Relaxed structures from a DFT study of an adlayer of tmeda on Al/Ni-terminated NiAl(110)

They can include metastable forms and reference structures, such as a clean host or a free molecule. Learned potentials proposed many of the starting structures, and made any amorphous part.

A slab (Al56C18H48N6Ni56), relaxed in rev-vdW-DF2 with the first 56 atoms held:
184
Lattice="14.112 0 0 -4.704 11.6418 0 0 0 25" pbc="T T F"
Ni 0 0 6
Ni 7.056 0 6
Al 4.704 0.832 6
Al 11.76 0.832 6
Ni 2.352 1.663 6
Ni 9.408 1.663 6
Al 0 2.495 6
Al 7.056 2.495 6
Ni 4.704 3.326 6
Ni 11.76 3.326 6
Al 2.352 4.158 6
Al 9.408 4.158 6
Ni 0 4.989 6
Ni 7.056 4.989 6
Al -2.352 5.821 6
Al 4.704 5.821 6
Ni 2.352 6.652 6
Ni 9.408 6.652 6
Al 0 7.484 6
Al 7.056 7.484 6
Ni -2.352 8.316 6
Ni 4.704 8.316 6
Al 2.352 9.147 6
Al 9.408 9.147 6
Ni 0 9.979 6
Ni 7.056 9.979 6
Al -2.352 10.81 6
Al 4.704 10.81 6
Ni 3.528 0 8.037
Ni 10.584 0 8.037
Al 1.176 0.832 8.037
Al 8.232 0.832 8.037
Ni 5.88 1.663 8.037
Ni 12.936 1.663 8.037
Al 3.528 2.495 8.037
Al 10.584 2.495 8.037
Ni 1.176 3.326 8.037
Ni 8.232 3.326 8.037
Al -1.176 4.158 8.037
Al 5.88 4.158 8.037
Ni 3.528 4.989 8.037
Ni 10.584 4.989 8.037
Al 1.176 5.821 8.037
Al 8.232 5.821 8.037
Ni -1.176 6.652 8.037
Ni 5.88 6.652 8.037
Al 3.528 7.484 8.037
Al 10.584 7.484 8.037
Ni 1.176 8.316 8.037
Ni 8.232 8.316 8.037
Al -1.176 9.147 8.037
Al 5.88 9.147 8.037
Ni -3.528 9.979 8.037
Ni 3.528 9.979 8.037
Al 1.176 10.81 8.037
Al 8.232 10.81 8.037
Ni 0.001 0.001 10.037
Ni 2.355 1.666 10.04
Ni 9.398 1.658 10.024
Al 9.399 4.156 10.044
Ni 2.349 6.645 10.034
Ni 9.423 6.663 10.042
Ni -2.367 8.305 10.044
Ni 4.709 8.315 10.028
Ni 7.057 9.98 10.04
Al 4.71 0.838 10.074
Al 11.761 0.835 10.067
Al 0.004 2.499 10.073
Al 7.044 2.489 10.071
Ni 4.714 3.336 10.059
Ni 11.778 3.341 10.056
Al 2.35 4.155 10.08
Ni -0.01 4.982 10.059
Ni 7.031 4.974 10.058
Al -2.349 5.822 10.075
Al 4.701 5.816 10.072
Al 0.003 7.487 10.052
Al 7.063 7.483 10.062
Al 2.356 9.148 10.071
Al 9.408 9.146 10.068
Ni 0.025 9.996 10.055
Al -2.349 10.81 10.065
Al 4.7 10.809 10.067
Ni 2.336 11.63 10.057
Ni 3.55 0 11.983
Ni 5.879 1.667 12.01
Ni 12.946 1.68 11.985
Ni 1.149 3.325 12.011
Ni 8.21 3.332 11.969
Ni 3.548 4.99 12.005
Ni 10.572 4.988 11.957
Ni -1.17 6.647 11.974
Ni 5.878 6.643 11.977
Ni 1.182 8.325 11.979
Ni 8.249 8.325 11.994
Ni -3.536 9.963 11.982
Ni 3.515 9.981 11.996
Ni 5.881 11.633 11.985
Al 10.563 2.488 12.113
Al 8.238 5.832 12.105
Al -1.175 9.139 12.094
Al 1.182 0.827 12.186
Al 8.23 0.838 12.163
Al 3.525 2.5 12.17
Al 1.183 5.822 12.164
Al 3.53 7.489 12.159
Al 5.881 9.136 12.161
Al 8.237 10.816 12.18
Al -1.202 4.167 12.448
Al 10.584 7.467 12.438
Al 5.882 4.169 12.52
Al 1.189 10.809 12.498
H 10.716 4.87 14.378
H -1.457 6.739 14.434
H 6.547 6.321 14.577
H 3.73 10.41 14.594
H 8.193 4.358 14.731
H -1.042 10.757 14.655
H 13.003 2.077 14.809
H 11.278 2.521 14.809
H 7.516 2.736 14.802
N -1.486 4.16 14.789
H 3.943 5.86 14.773
N 10.731 7.436 14.797
H 0.276 8.724 14.828
H -2.051 9.062 14.813
H -3.769 9.515 14.837
H 5.997 10.794 14.801
H 4.431 0.669 14.934
N 6.08 4.294 14.851
N 1.063 10.677 14.859
H 6.892 0.794 14.962
H 2.035 8.796 14.969
H 5.214 2.416 15.058
H 0.545 3.794 15.141
C 11.494 5.055 15.147
H 0.118 5.515 15.103
H 9.127 6.084 15.081
H 8.689 7.803 15.091
C 12.267 2.792 15.208
H 4.051 3.749 15.166
C 7.407 3.752 15.2
C -2.259 6.537 15.173
C -3.031 8.799 15.227
C -0.244 11.254 15.221
C 6.019 5.708 15.331
C 1.104 9.273 15.301
C -0.219 4.527 15.441
C 9.448 7.076 15.417
H 4.645 7.365 15.36
C 5.058 3.425 15.458
C 4.619 6.266 15.544
C 2.112 11.491 15.527
C 3.489 10.842 15.585
C 5.836 11.167 15.825
N 9.237 0.169 15.911
H 11.334 0.251 16.052
H 11.086 4.743 16.13
H 2.286 5.192 16.135
H -1.884 6.824 16.176
H 12.237 2.732 16.314
H 7.54 3.748 16.301
H 6.583 5.778 16.282
H -2.985 8.857 16.333
H 3.493 10.004 16.325
H -0.424 11.152 16.31
H 1.014 9.207 16.404
H -0.321 4.523 16.545
H 9.521 7.086 16.523
H 5.932 10.312 16.537
H 6.462 0.089 16.55
H 5.136 3.42 16.56
H 2.172 6.91 16.622
C 2.632 5.927 16.874
N 4.084 5.96 16.875
C 9.05 0.78 17.218
H 8.118 1.361 17.253
H 9.884 1.47 17.417
H 4.257 7.926 17.707
H 2.265 5.626 17.868
C 4.588 6.876 17.885
H 5.688 6.871 17.896
H 9.023 0.026 18.042
H 4.237 6.566 18.88

A slab (Al56C18H48N6Ni56), relaxed in rev-vdW-DF2 with the first 56 atoms held:
184
Lattice="14.112 0 0 -4.704 11.6418 0 0 0 25" pbc="T T F"
Ni 0 0 6
Ni 7.056 0 6
Al 4.704 0.832 6
Al 11.76 0.832 6
Ni 2.352 1.663 6
Ni 9.408 1.663 6
Al 0 2.495 6
Al 7.056 2.495 6
Ni 4.704 3.326 6
Ni 11.76 3.326 6
Al 2.352 4.158 6
Al 9.408 4.158 6
Ni 0 4.989 6
Ni 7.056 4.989 6
Al -2.352 5.821 6
Al 4.704 5.821 6
Ni 2.352 6.652 6
Ni 9.408 6.652 6
Al 0 7.484 6
Al 7.056 7.484 6
Ni -2.352 8.316 6
Ni 4.704 8.316 6
Al 2.352 9.147 6
Al 9.408 9.147 6
Ni 0 9.979 6
Ni 7.056 9.979 6
Al -2.352 10.81 6
Al 4.704 10.81 6
Ni 3.528 0 8.037
Ni 10.584 0 8.037
Al 1.176 0.832 8.037
Al 8.232 0.832 8.037
Ni 5.88 1.663 8.037
Ni 12.936 1.663 8.037
Al 3.528 2.495 8.037
Al 10.584 2.495 8.037
Ni 1.176 3.326 8.037
Ni 8.232 3.326 8.037
Al -1.176 4.158 8.037
Al 5.88 4.158 8.037
Ni 3.528 4.989 8.037
Ni 10.584 4.989 8.037
Al 1.176 5.821 8.037
Al 8.232 5.821 8.037
Ni -1.176 6.652 8.037
Ni 5.88 6.652 8.037
Al 3.528 7.484 8.037
Al 10.584 7.484 8.037
Ni 1.176 8.316 8.037
Ni 8.232 8.316 8.037
Al -1.176 9.147 8.037
Al 5.88 9.147 8.037
Ni -3.528 9.979 8.037
Ni 3.528 9.979 8.037
Al 1.176 10.81 8.037
Al 8.232 10.81 8.037
Ni 0.001 0.002 10.037
Ni 2.354 1.666 10.04
Ni 9.398 1.659 10.024
Al 9.399 4.156 10.044
Ni 2.349 6.646 10.034
Ni 9.423 6.663 10.042
Ni -2.367 8.305 10.044
Ni 4.709 8.315 10.028
Ni 7.057 9.98 10.04
Al 4.71 0.839 10.075
Al 11.76 0.835 10.067
Al 0.004 2.499 10.073
Al 7.044 2.49 10.071
Ni 4.714 3.336 10.059
Ni 11.778 3.341 10.056
Al 2.35 4.155 10.079
Ni -0.01 4.983 10.059
Ni 7.031 4.975 10.058
Al -2.349 5.823 10.075
Al 4.701 5.816 10.073
Al 0.003 7.488 10.052
Al 7.063 7.483 10.062
Al 2.356 9.149 10.071
Al 9.408 9.146 10.068
Ni 0.024 9.997 10.055
Al -2.349 10.81 10.065
Al 4.7 10.809 10.068
Ni 2.336 11.631 10.057
Ni 3.549 0.001 11.983
Ni 5.879 1.668 12.01
Ni 12.945 1.681 11.986
Ni 1.149 3.325 12.011
Ni 8.209 3.333 11.97
Ni 3.548 4.991 12.005
Ni 10.572 4.988 11.957
Ni -1.17 6.648 11.973
Ni 5.878 6.644 11.977
Ni 1.182 8.326 11.979
Ni 8.249 8.325 11.994
Ni -3.537 9.963 11.982
Ni 3.515 9.982 11.997
Ni 5.881 11.634 11.986
Al 10.563 2.489 12.115
Al 8.238 5.832 12.105
Al -1.176 9.14 12.094
Al 1.182 0.828 12.186
Al 8.23 0.839 12.163
Al 3.525 2.501 12.17
Al 1.184 5.823 12.163
Al 3.529 7.49 12.16
Al 5.881 9.136 12.161
Al 8.236 10.817 12.18
Al -1.2 4.168 12.449
Al 10.583 7.468 12.439
Al 5.881 4.17 12.522
Al 1.188 10.81 12.498
H 10.722 4.87 14.381
H -1.455 6.745 14.433
H 6.549 6.325 14.572
H 3.727 10.417 14.596
H 8.19 4.354 14.736
H -1.046 10.762 14.652
H 13.019 2.084 14.814
H 11.292 2.523 14.813
H 7.504 2.734 14.804
N -1.477 4.166 14.791
H 3.944 5.878 14.787
N 10.732 7.438 14.797
H 0.271 8.728 14.828
H -2.055 9.067 14.813
H -3.775 9.515 14.837
H 5.993 10.807 14.803
H 4.428 0.674 14.932
N 6.076 4.301 14.852
N 1.059 10.68 14.859
H 6.887 0.797 14.966
H 2.029 8.798 14.971
H 5.198 2.428 15.063
H 0.556 3.806 15.141
C 11.501 5.058 15.149
H 0.124 5.526 15.1
H 9.131 6.081 15.08
H 8.688 7.798 15.091
C 12.28 2.797 15.211
H 4.043 3.768 15.167
C 7.399 3.751 15.203
C -2.256 6.541 15.173
C -3.034 8.801 15.227
C -0.249 11.259 15.219
C 6.023 5.716 15.33
C 1.098 9.276 15.303
C -0.21 4.537 15.441
C 9.449 7.073 15.417
H 4.659 7.38 15.366
C 5.048 3.438 15.461
C 2.107 11.494 15.53
C 4.628 6.281 15.552
C 3.484 10.845 15.588
C 5.832 11.174 15.829
N 9.23 0.172 15.919
H 11.327 0.26 16.06
H 11.095 4.746 16.133
H 2.288 5.233 16.164
H -1.881 6.83 16.176
H 12.25 2.739 16.318
H 7.53 3.745 16.304
H 6.594 5.784 16.277
H -2.989 8.859 16.333
H 3.488 10.005 16.325
H -0.431 11.157 16.308
H 1.006 9.21 16.406
H -0.311 4.535 16.544
H 9.522 7.084 16.523
H 5.93 10.317 16.537
H 6.456 0.09 16.553
H 5.125 3.436 16.562
H 2.198 6.953 16.652
C 2.649 5.964 16.9
N 4.101 5.981 16.888
C 9.043 0.777 17.229
H 8.109 1.355 17.267
H 9.875 1.467 17.431
H 4.3 7.947 17.716
H 2.287 5.668 17.897
C 4.623 6.893 17.893
H 5.722 6.877 17.895
H 9.017 0.018 18.049
H 4.276 6.588 18.891

A slab (Al56C18H48N6Ni56), relaxed in rev-vdW-DF2 with the first 56 atoms held:
184
Lattice="14.112 0 0 -4.704 11.6418 0 0 0 25" pbc="T T F"
Ni 0 0 6
Ni 7.056 0 6
Al 4.704 0.832 6
Al 11.76 0.832 6
Ni 2.352 1.663 6
Ni 9.408 1.663 6
Al 0 2.495 6
Al 7.056 2.495 6
Ni 4.704 3.326 6
Ni 11.76 3.326 6
Al 2.352 4.158 6
Al 9.408 4.158 6
Ni 0 4.989 6
Ni 7.056 4.989 6
Al -2.352 5.821 6
Al 4.704 5.821 6
Ni 2.352 6.652 6
Ni 9.408 6.652 6
Al 0 7.484 6
Al 7.056 7.484 6
Ni -2.352 8.316 6
Ni 4.704 8.316 6
Al 2.352 9.147 6
Al 9.408 9.147 6
Ni 0 9.979 6
Ni 7.056 9.979 6
Al -2.352 10.81 6
Al 4.704 10.81 6
Ni 3.528 0 8.037
Ni 10.584 0 8.037
Al 1.176 0.832 8.037
Al 8.232 0.832 8.037
Ni 5.88 1.663 8.037
Ni 12.936 1.663 8.037
Al 3.528 2.495 8.037
Al 10.584 2.495 8.037
Ni 1.176 3.326 8.037
Ni 8.232 3.326 8.037
Al -1.176 4.158 8.037
Al 5.88 4.158 8.037
Ni 3.528 4.989 8.037
Ni 10.584 4.989 8.037
Al 1.176 5.821 8.037
Al 8.232 5.821 8.037
Ni -1.176 6.652 8.037
Ni 5.88 6.652 8.037
Al 3.528 7.484 8.037
Al 10.584 7.484 8.037
Ni 1.176 8.316 8.037
Ni 8.232 8.316 8.037
Al -1.176 9.147 8.037
Al 5.88 9.147 8.037
Ni -3.528 9.979 8.037
Ni 3.528 9.979 8.037
Al 1.176 10.81 8.037
Al 8.232 10.81 8.037
Ni 0.002 -0.001 10.037
Ni 2.355 1.663 10.038
Ni 9.397 1.658 10.025
Al 9.4 4.156 10.045
Ni 2.351 6.648 10.034
Ni 9.424 6.662 10.04
Ni -2.365 8.303 10.045
Ni 4.707 8.314 10.031
Ni 7.059 9.979 10.039
Al 4.711 0.838 10.077
Al 11.76 0.834 10.065
Al 0.004 2.497 10.071
Al 7.044 2.49 10.073
Ni 4.716 3.337 10.058
Ni 11.779 3.339 10.057
Al 2.352 4.155 10.078
Ni -0.01 4.981 10.056
Ni 7.031 4.975 10.06
Al -2.349 5.821 10.074
Al 4.7 5.817 10.07
Al 0.005 7.488 10.052
Al 7.063 7.483 10.064
Al 2.357 9.148 10.073
Al 9.409 9.145 10.068
Ni 0.025 9.997 10.054
Al -2.348 10.808 10.066
Al 4.699 10.809 10.068
Ni 2.336 11.631 10.059
Ni 5.881 1.669 12.015
Ni 12.947 1.676 11.982
Ni 1.151 3.321 12.005
Ni 8.211 3.334 11.973
Ni 3.552 4.991 12.003
Ni 10.575 4.986 11.958
Ni -1.168 6.645 11.971
Ni 5.873 6.642 11.974
Ni 1.184 8.326 11.981
Ni 8.255 8.324 11.995
Ni -3.535 9.959 11.984
Ni 3.515 9.979 12
Ni -1.155 11.638 11.985
Ni 5.882 11.633 11.985
Al 10.564 2.487 12.114
Al 8.242 5.834 12.103
Al -1.173 9.139 12.093
Al 1.184 0.825 12.186
Al 8.232 0.838 12.168
Al 3.526 2.496 12.163
Al 1.184 5.821 12.154
Al 3.529 7.485 12.178
Al 5.884 9.135 12.156
Al 8.238 10.814 12.181
Al -1.198 4.162 12.445
Al 10.589 7.464 12.444
Al 5.883 4.17 12.52
Al 1.189 10.811 12.501
H 10.747 4.864 14.391
H -1.415 6.723 14.414
H 3.724 10.368 14.59
H 8.181 4.179 14.664
H 3.479 4.933 14.726
H 6.961 6.248 14.71
H -1.041 10.861 14.653
H 13.02 2.056 14.789
H 11.298 2.511 14.81
N -1.454 4.142 14.773
N 10.779 7.426 14.808
H 0.216 8.757 14.836
H -2.015 9.064 14.798
H 6.001 10.719 14.79
H 4.834 2.683 14.93
H 7.342 2.655 14.941
N 6.078 4.351 14.851
H 5.217 6.291 14.939
H -3.735 9.501 14.863
N 1.06 10.686 14.874
H 4.506 0.731 14.98
H 6.923 0.773 14.995
H 1.974 8.781 14.966
H 0.579 3.759 15.101
C 11.537 5.045 15.148
H 0.166 5.482 15.066
H 9.188 6.063 15.118
H 8.741 7.782 15.13
C 12.294 2.775 15.196
C 7.355 3.715 15.223
C 6.131 5.772 15.248
C -2.207 6.525 15.165
C -2.982 8.79 15.234
C -0.226 11.308 15.238
C 1.06 9.279 15.308
C -0.176 4.497 15.41
C 9.507 7.059 15.446
C 4.98 3.601 15.522
C 2.131 11.465 15.547
C 3.659 4.352 15.648
C 3.497 10.792 15.587
H 2.837 3.601 15.686
H 3.135 6.936 15.686
C 5.852 11.09 15.815
N 9.259 0.103 15.914
H 11.358 0.167 16.038
H 11.143 4.737 16.137
H -1.815 6.812 16.163
H 12.277 2.716 16.303
H 7.53 3.814 16.313
H 6.265 5.874 16.34
H -2.913 8.844 16.339
H 3.496 9.946 16.318
H -0.42 11.188 16.323
H 0.973 9.207 16.412
H 5.322 3.297 16.532
H -0.265 4.494 16.514
H 1.737 6.225 16.546
H 5.945 10.231 16.523
H 6.492 0.055 16.576
C 2.829 6.431 16.615
H 9.594 7.073 16.551
N 3.633 5.239 16.813
C 9.088 0.714 17.223
H 8.167 1.312 17.264
H 9.935 1.388 17.421
H 2.985 7.127 17.454
H 2.224 4.162 18.013
C 3.273 4.542 18.033
H 4.347 11.6 18.045
H 3.938 3.68 18.194
H 3.378 5.216 18.896

A slab (Al56C18H48N6Ni56), relaxed in rev-vdW-DF2 with the first 56 atoms held:
184
Lattice="14.112 0 0 -4.704 11.6418 0 0 0 25" pbc="T T F"
Ni 0 0 6
Ni 7.056 0 6
Al 4.704 0.832 6
Al 11.76 0.832 6
Ni 2.352 1.663 6
Ni 9.408 1.663 6
Al 0 2.495 6
Al 7.056 2.495 6
Ni 4.704 3.326 6
Ni 11.76 3.326 6
Al 2.352 4.158 6
Al 9.408 4.158 6
Ni 0 4.989 6
Ni 7.056 4.989 6
Al -2.352 5.821 6
Al 4.704 5.821 6
Ni 2.352 6.652 6
Ni 9.408 6.652 6
Al 0 7.484 6
Al 7.056 7.484 6
Ni -2.352 8.316 6
Ni 4.704 8.316 6
Al 2.352 9.147 6
Al 9.408 9.147 6
Ni 0 9.979 6
Ni 7.056 9.979 6
Al -2.352 10.81 6
Al 4.704 10.81 6
Ni 3.528 0 8.037
Ni 10.584 0 8.037
Al 1.176 0.832 8.037
Al 8.232 0.832 8.037
Ni 5.88 1.663 8.037
Ni 12.936 1.663 8.037
Al 3.528 2.495 8.037
Al 10.584 2.495 8.037
Ni 1.176 3.326 8.037
Ni 8.232 3.326 8.037
Al -1.176 4.158 8.037
Al 5.88 4.158 8.037
Ni 3.528 4.989 8.037
Ni 10.584 4.989 8.037
Al 1.176 5.821 8.037
Al 8.232 5.821 8.037
Ni -1.176 6.652 8.037
Ni 5.88 6.652 8.037
Al 3.528 7.484 8.037
Al 10.584 7.484 8.037
Ni 1.176 8.316 8.037
Ni 8.232 8.316 8.037
Al -1.176 9.147 8.037
Al 5.88 9.147 8.037
Ni -3.528 9.979 8.037
Ni 3.528 9.979 8.037
Al 1.176 10.81 8.037
Al 8.232 10.81 8.037
Ni 0.002 0.002 10.037
Ni 2.355 1.666 10.041
Ni 9.397 1.658 10.023
Al 9.399 4.156 10.043
Ni 2.349 6.645 10.034
Ni 9.423 6.663 10.041
Ni -2.367 8.305 10.045
Ni 4.709 8.315 10.028
Ni 7.057 9.98 10.04
Al 4.71 0.838 10.075
Al 11.761 0.835 10.067
Al 0.004 2.499 10.073
Al 7.044 2.49 10.071
Ni 4.714 3.336 10.059
Ni 11.778 3.341 10.056
Al 2.35 4.155 10.08
Ni -0.01 4.983 10.059
Ni 7.031 4.975 10.058
Al -2.349 5.823 10.075
Al 4.701 5.816 10.073
Al 0.003 7.487 10.052
Al 7.063 7.483 10.062
Al 2.356 9.148 10.071
Al 9.408 9.146 10.068
Ni 0.025 9.996 10.055
Al -2.348 10.81 10.065
Al 4.7 10.809 10.067
Ni 2.336 11.63 10.057
Ni 3.55 0 11.984
Ni 5.879 1.667 12.01
Ni 12.945 1.68 11.985
Ni 1.147 3.325 12.013
Ni 8.21 3.332 11.969
Ni 3.548 4.991 12.006
Ni 10.571 4.989 11.956
Ni -1.171 6.647 11.974
Ni 5.878 6.643 11.978
Ni 1.182 8.325 11.979
Ni 8.249 8.325 11.994
Ni -3.536 9.963 11.982
Ni 3.516 9.981 11.996
Ni 5.881 11.634 11.985
Al 10.563 2.488 12.111
Al 8.237 5.833 12.105
Al -1.175 9.14 12.094
Al 1.183 0.828 12.187
Al 8.231 0.839 12.162
Al 3.525 2.501 12.171
Al 1.183 5.822 12.165
Al 3.53 7.489 12.159
Al 5.881 9.136 12.161
Al 8.237 10.817 12.18
Al -1.205 4.167 12.449
Al 10.584 7.469 12.439
Al 5.883 4.17 12.521
Al 1.19 10.809 12.499
H 10.704 4.878 14.375
H -1.457 6.734 14.436
H 6.542 6.325 14.589
H 3.742 10.413 14.595
H 8.198 4.379 14.731
H -1.032 10.758 14.661
H 12.973 2.071 14.808
H 11.25 2.525 14.807
H 7.536 2.749 14.803
N -1.503 4.156 14.791
H 3.94 5.841 14.762
N 10.735 7.444 14.798
H 0.288 8.726 14.831
H -2.033 9.057 14.81
H -3.748 9.526 14.832
H 6.01 10.795 14.807
H 4.44 0.671 14.937
N 6.087 4.295 14.855
N 1.073 10.68 14.861
H 6.905 0.795 14.961
H 2.046 8.798 14.969
H 5.24 2.409 15.061
H 0.525 3.776 15.148
C 11.482 5.057 15.147
H 0.109 5.5 15.11
H 9.121 6.104 15.087
H 8.695 7.826 15.091
C 12.241 2.789 15.207
H 4.063 3.73 15.173
C 7.418 3.765 15.201
C -2.262 6.536 15.174
C -3.016 8.804 15.224
C -0.234 11.256 15.225
C 6.012 5.708 15.338
C 1.115 9.275 15.303
C -0.235 4.513 15.447
C 9.449 7.094 15.42
H 4.623 7.353 15.355
C 5.074 3.416 15.463
C 4.605 6.253 15.539
C 2.123 11.494 15.527
C 3.5 10.842 15.587
C 5.847 11.163 15.832
N 9.248 0.167 15.919
H 11.345 0.245 16.066
H 11.069 4.747 16.129
H 2.282 5.148 16.107
H -1.887 6.821 16.178
H 12.207 2.728 16.313
H 7.554 3.762 16.302
H 6.567 5.779 16.294
H -2.97 8.864 16.33
H 3.501 10.003 16.324
H -0.412 11.155 16.314
H 1.027 9.209 16.406
H 6.474 0.094 16.55
H 9.524 7.108 16.526
H 5.939 10.305 16.541
H 5.154 3.41 16.565
H -0.34 4.509 16.55
H 2.139 6.866 16.587
C 2.61 5.89 16.848
N 4.061 5.942 16.865
C 9.059 0.774 17.228
H 8.129 1.357 17.263
H 9.894 1.46 17.432
H 4.198 7.911 17.697
H 2.236 5.587 17.839
C 4.543 6.866 17.879
H 5.642 6.876 17.9
H 9.028 0.016 18.048
H 4.186 6.552 18.871

A slab (Al56C24H64N8Ni56), relaxed in rev-vdW-DF2 with the first 56 atoms held:
208
Lattice="14.112 0 0 -4.704 11.6418 0 0 0 25" pbc="T T F"
Ni 0 0 6
Ni 7.056 0 6
Al 4.704 0.832 6
Al 11.76 0.832 6
Ni 2.352 1.663 6
Ni 9.408 1.663 6
Al 0 2.495 6
Al 7.056 2.495 6
Ni 4.704 3.326 6
Ni 11.76 3.326 6
Al 2.352 4.158 6
Al 9.408 4.158 6
Ni 0 4.989 6
Ni 7.056 4.989 6
Al -2.352 5.821 6
Al 4.704 5.821 6
Ni 2.352 6.652 6
Ni 9.408 6.652 6
Al 0 7.484 6
Al 7.056 7.484 6
Ni -2.352 8.316 6
Ni 4.704 8.316 6
Al 2.352 9.147 6
Al 9.408 9.147 6
Ni 0 9.979 6
Ni 7.056 9.979 6
Al -2.352 10.81 6
Al 4.704 10.81 6
Ni 3.528 0 8.037
Ni 10.584 0 8.037
Al 1.176 0.832 8.037
Al 8.232 0.832 8.037
Ni 5.88 1.663 8.037
Ni 12.936 1.663 8.037
Al 3.528 2.495 8.037
Al 10.584 2.495 8.037
Ni 1.176 3.326 8.037
Ni 8.232 3.326 8.037
Al -1.176 4.158 8.037
Al 5.88 4.158 8.037
Ni 3.528 4.989 8.037
Ni 10.584 4.989 8.037
Al 1.176 5.821 8.037
Al 8.232 5.821 8.037
Ni -1.176 6.652 8.037
Ni 5.88 6.652 8.037
Al 3.528 7.484 8.037
Al 10.584 7.484 8.037
Ni 1.176 8.316 8.037
Ni 8.232 8.316 8.037
Al -1.176 9.147 8.037
Al 5.88 9.147 8.037
Ni -3.528 9.979 8.037
Ni 3.528 9.979 8.037
Al 1.176 10.81 8.037
Al 8.232 10.81 8.037
Ni 4.708 3.325 10.018
Ni 11.757 3.321 10.016
Ni 0 4.992 10.015
Ni 7.057 4.995 10.026
Ni -0.001 9.981 10.03
Ni 7.052 9.977 10.037
Ni 0.017 0.011 10.059
Ni 7.075 0.014 10.06
Al 4.703 0.827 10.069
Al 11.757 0.823 10.069
Ni 2.331 1.647 10.059
Ni 9.387 1.646 10.06
Al -0.002 2.49 10.061
Al 7.056 2.493 10.066
Al 2.353 4.159 10.051
Al 9.404 4.158 10.053
Al -2.353 5.823 10.068
Al 4.707 5.826 10.065
Ni 2.375 6.671 10.065
Ni 9.426 6.669 10.063
Al 0.001 7.487 10.056
Al 7.057 7.487 10.073
Ni -2.372 8.305 10.065
Ni 4.689 8.307 10.063
Al 2.359 9.155 10.077
Al 9.412 9.152 10.08
Al -2.357 10.807 10.077
Al 4.699 10.805 10.081
Ni 3.496 0.004 12.002
Ni 10.557 0 12.004
Ni 5.903 1.667 11.987
Ni 12.955 1.666 11.982
Ni 1.172 3.314 11.962
Ni 8.229 3.315 11.973
Ni 3.536 4.996 11.965
Ni 10.58 4.99 11.969
Ni 5.855 6.65 11.995
Ni -1.177 6.652 11.977
Ni 1.188 8.306 11.98
Ni 8.26 8.306 11.998
Ni -3.525 9.986 12.013
Ni 3.527 9.976 12.017
Al 3.547 2.498 12.105
Al 10.602 2.496 12.112
Al -1.175 4.155 12.147
Al 1.16 5.804 12.12
Al 8.22 5.812 12.14
Al -1.167 9.154 12.149
Al 1.171 10.81 12.143
Al 5.882 4.155 12.17
Al 5.886 9.146 12.173
Al 8.229 10.809 12.151
Al 1.164 0.848 12.524
Al 8.222 0.837 12.523
Al 3.521 7.467 12.51
Al 10.618 7.467 12.498
H 10 5.369 14.542
H 5.813 6.4 14.644
H 3.133 2.054 14.746
H 6.499 2.192 14.719
H -0.533 2.318 14.735
H 8.794 3.147 14.712
H 1.774 3.211 14.67
H 1.26 7.715 14.68
H 10.172 2.011 14.757
H -1.477 5.533 14.794
H 2.144 5.563 14.779
N 3.327 7.294 14.823
N 10.663 7.345 14.809
H 9.416 9.051 14.81
H 1.078 11.421 14.792
H 8.138 11.543 14.798
N 8.266 1.104 14.889
N 1.209 1.185 14.897
H 3.884 5.241 14.854
H 8.563 7.499 14.874
H 4.772 8.802 14.934
H -2.302 9.091 14.908
H 2.291 9.136 14.916
H -1.35 7.601 14.991
H 5.091 11.322 14.983
H -1.99 11.383 15.007
C 9.178 2.226 15.178
C 2.141 2.296 15.159
C 3.088 5.896 15.233
C 9.443 8.043 15.247
C 2.149 8.089 15.212
C 10.575 5.932 15.301
C -2.279 8.077 15.33
H 3.456 10.679 15.284
H -3.636 10.771 15.338
C 6.937 1.486 15.449
H 11.755 4.136 15.408
C -0.108 1.597 15.458
C 4.515 7.89 15.499
C 4.125 11.521 15.473
C -2.949 11.605 15.501
H 6.141 4.38 15.556
C 11.902 5.232 15.56
C 5.732 6.981 15.58
H 6.639 7.622 15.607
C 5.898 0.405 15.695
C 12.954 0.526 15.702
H 4.929 0.953 15.803
H 11.984 1.072 15.81
H 7.312 9.787 15.922
H 0.109 9.741 15.975
H 9.985 5.93 16.237
H 0.217 6.08 16.192
H 9.274 2.368 16.274
H 2.24 2.465 16.252
H 3.032 5.813 16.333
H 1.997 8.029 16.306
H 7.105 2.05 16.385
H 0.073 2.153 16.398
H 7.58 5.086 16.351
H -2.294 8.119 16.434
H 9.411 8.105 16.352
C 6.49 4.873 16.476
H 4.217 8.207 16.519
H 1.912 0.086 16.59
H 4.271 11.626 16.565
H 0.142 4.377 16.731
N 5.701 6.066 16.725
N 1.4 11.159 16.843
N 8.465 11.282 16.848
C -0.227 5.407 16.938
N -1.675 5.518 16.895
C 0.274 10.239 16.942
C 7.408 10.283 16.9
H 6.418 10.726 17.156
H -0.671 10.76 17.22
H 6.377 4.172 17.318
H 0.477 9.471 17.704
H 7.647 9.522 17.659
H 12.031 3.605 17.77
C 11.814 4.691 17.914
H 10.721 4.818 17.9
H 0.14 5.703 17.934
H 7.181 7.024 17.942
C 6.109 6.713 17.96
C 6.271 0.227 18.1
C 13.248 0.343 18.117
H 7.194 0.823 18.102
H 0.002 1.018 18.146
H 5.5 7.609 18.147
H 5.415 0.91 18.322
H 12.331 0.947 18.326
H 5.967 6.024 18.806
H -1.936 4.985 18.91
H 1.639 11.139 18.919
H 8.661 11.253 18.929
